Relaxed surfaces of LaMgNi2Si2 (P-3m1)

Miller indices refer to the conventional cell with roughly a = 4.1 Å, c = 6.9 Å. A slab's termination, or an adsorbate's site, needn't be the most stable one. Unless it was free, the lattice is the bulk crystal's, which may come from another functional.

A (10-12) slab with O added as an adsorbate (La6Mg6Ni12OSi12), relaxed in RPBE with the first 22 atoms held:
37
Lattice="8.3174 0 0 0 10.0755 0 0 0 21.9875" pbc="T T F"
Si 2.079 2.61 6.694
Si 6.238 2.61 6.694
Mg 2.079 9.989 6.912
Mg 6.238 9.989 6.912
Ni 0 1.696 7.271
Ni 4.159 1.696 7.271
La 0 4.878 7.332
La 4.159 4.878 7.332
Ni 0 8.349 7.532
Ni 4.159 8.349 7.532
Si 2.079 7.246 7.795
Si 6.238 7.246 7.795
Si 0 0.054 8.964
Si 4.159 0.054 8.964
Ni 2.079 8.955 9.548
Ni 6.238 8.955 9.548
La 2.079 2.351 9.744
La 6.238 2.351 9.744
Mg 0 7.389 9.744
Mg 4.159 7.389 9.744
Ni 2.079 5.823 9.94
Ni 6.238 5.823 9.94
Si 0.005 4.653 10.516
Si 4.154 4.653 10.516
Si 2.079 7.507 11.627
Si 6.238 7.534 11.691
Ni 4.164 6.428 11.957
Ni 8.312 6.428 11.957
Ni 0.011 2.992 12.208
Ni 4.148 2.992 12.208
La 0.077 9.894 12.286
La 4.082 9.894 12.287
Mg 6.238 4.79 12.585
Mg 2.08 4.861 12.618
Si 6.238 2.104 12.785
Si 2.079 2.188 12.854
O 2.079 0.568 13.414

A (10-12) slab with O added as an adsorbate (La6Mg6Ni12OSi12), relaxed in RPBE with the first 22 atoms held:
37
Lattice="8.3174 0 0 0 10.0755 0 0 0 21.9875" pbc="T T F"
Si 2.079 2.61 6.694
Si 6.238 2.61 6.694
Mg 2.079 9.989 6.912
Mg 6.238 9.989 6.912
Ni 0 1.696 7.271
Ni 4.159 1.696 7.271
La 0 4.878 7.332
La 4.159 4.878 7.332
Ni 0 8.349 7.532
Ni 4.159 8.349 7.532
Si 2.079 7.246 7.795
Si 6.238 7.246 7.795
Si 0 0.054 8.964
Si 4.159 0.054 8.964
Ni 2.079 8.955 9.548
Ni 6.238 8.955 9.548
La 2.079 2.351 9.744
La 6.238 2.351 9.744
Mg 0 7.389 9.744
Mg 4.159 7.389 9.744
Ni 2.079 5.823 9.94
Ni 6.238 5.823 9.94
Si 4.168 4.625 10.495
Si 8.308 4.625 10.495
Si 6.238 7.54 11.662
Si 2.079 7.481 11.809
Ni 4.171 6.403 11.923
Ni 8.305 6.403 11.923
Ni 4.176 3.053 12.245
Ni 8.3 3.053 12.245
La 0.102 9.888 12.244
La 4.057 9.888 12.244
Mg 2.079 4.833 12.603
Mg 6.238 4.822 12.592
Si 6.238 2.145 12.812
Si 2.079 2.215 12.753
O 2.079 8.792 12.94

A (10-12) slab with OH added as an adsorbate (HLa6Mg6Ni12OSi12), relaxed in RPBE with the first 22 atoms held:
38
Lattice="8.3174 0 0 0 10.0755 0 0 0 21.9875" pbc="T T F"
Si 2.079 2.61 6.694
Si 6.238 2.61 6.694
Mg 2.079 9.989 6.912
Mg 6.238 9.989 6.912
Ni 0 1.696 7.271
Ni 4.159 1.696 7.271
La 0 4.878 7.332
La 4.159 4.878 7.332
Ni 0 8.349 7.532
Ni 4.159 8.349 7.532
Si 2.079 7.246 7.795
Si 6.238 7.246 7.795
Si 0 0.054 8.964
Si 4.159 0.054 8.964
Ni 2.079 8.955 9.548
Ni 6.238 8.955 9.548
La 2.079 2.351 9.744
La 6.238 2.351 9.744
Mg 0 7.389 9.744
Mg 4.159 7.389 9.744
Ni 2.079 5.823 9.94
Ni 6.238 5.823 9.94
Si 0.003 4.652 10.521
Si 4.156 4.652 10.521
Si 2.079 7.514 11.645
Si 6.238 7.551 11.69
Ni 4.164 6.44 11.958
Ni 8.312 6.44 11.958
Ni 4.169 3.011 12.224
Ni 8.308 3.011 12.224
La 0.035 9.895 12.193
La 4.125 9.895 12.193
Mg 6.238 4.781 12.562
Mg 2.08 4.861 12.599
Si 6.239 2.07 12.791
Si 2.08 2.186 12.758
O 2.08 0.634 13.797
H 2.081 0.795 14.755

A (10-12) slab with OH added as an adsorbate (HLa6Mg6Ni12OSi12), relaxed in RPBE with the first 22 atoms held:
38
Lattice="8.3174 0 0 0 10.0755 0 0 0 21.9875" pbc="T T F"
Si 2.079 2.61 6.694
Si 6.238 2.61 6.694
Mg 2.079 9.989 6.912
Mg 6.238 9.989 6.912
Ni 0 1.696 7.271
Ni 4.159 1.696 7.271
La 0 4.878 7.332
La 4.159 4.878 7.332
Ni 0 8.349 7.532
Ni 4.159 8.349 7.532
Si 2.079 7.246 7.795
Si 6.238 7.246 7.795
Si 0 0.054 8.964
Si 4.159 0.054 8.964
Ni 2.079 8.955 9.548
Ni 6.238 8.955 9.548
La 2.079 2.351 9.744
La 6.238 2.351 9.744
Mg 0 7.389 9.744
Mg 4.159 7.389 9.744
Ni 2.079 5.823 9.94
Ni 6.238 5.823 9.94
Si 4.161 4.658 10.527
Si 8.315 4.658 10.527
Si 2.08 7.462 11.573
Si 6.238 7.588 11.682
Ni 4.171 6.463 11.955
Ni 8.305 6.463 11.955
Ni 4.178 3.063 12.241
Ni 8.298 3.064 12.241
La 0.15 9.886 12.395
La 4.009 9.886 12.395
Mg 6.238 4.828 12.59
Mg 2.08 4.905 12.615
Si 2.08 2.308 12.738
Si 6.239 2.121 12.8
O 2.08 9.441 13.837
H 2.079 8.521 14.161

A (10-12) slab with OH added as an adsorbate (HLa6Mg6Ni12OSi12), relaxed in RPBE with the first 22 atoms held:
38
Lattice="8.3174 0 0 0 10.0755 0 0 0 21.9875" pbc="T T F"
Si 2.079 2.61 6.694
Si 6.238 2.61 6.694
Mg 2.079 9.989 6.912
Mg 6.238 9.989 6.912
Ni 0 1.696 7.271
Ni 4.159 1.696 7.271
La 0 4.878 7.332
La 4.159 4.878 7.332
Ni 0 8.349 7.532
Ni 4.159 8.349 7.532
Si 2.079 7.246 7.795
Si 6.238 7.246 7.795
Si 0 0.054 8.964
Si 4.159 0.054 8.964
Ni 2.079 8.955 9.548
Ni 6.238 8.955 9.548
La 2.079 2.351 9.744
La 6.238 2.351 9.744
Mg 0 7.389 9.744
Mg 4.159 7.389 9.744
Ni 2.079 5.823 9.94
Ni 6.238 5.823 9.94
Si 0.004 4.653 10.53
Si 4.155 4.653 10.53
Si 2.079 7.479 11.585
Si 6.238 7.585 11.679
Ni 4.176 6.456 11.949
Ni 8.3 6.456 11.949
Ni 4.179 3.054 12.244
Ni 8.297 3.054 12.244
La 0.152 9.878 12.397
La 4.007 9.878 12.395
Mg 6.238 4.809 12.58
Mg 2.079 4.932 12.632
Si 2.079 2.335 12.724
Si 6.238 2.088 12.795
O 2.077 9.688 13.922
H 2.078 0.26 14.648
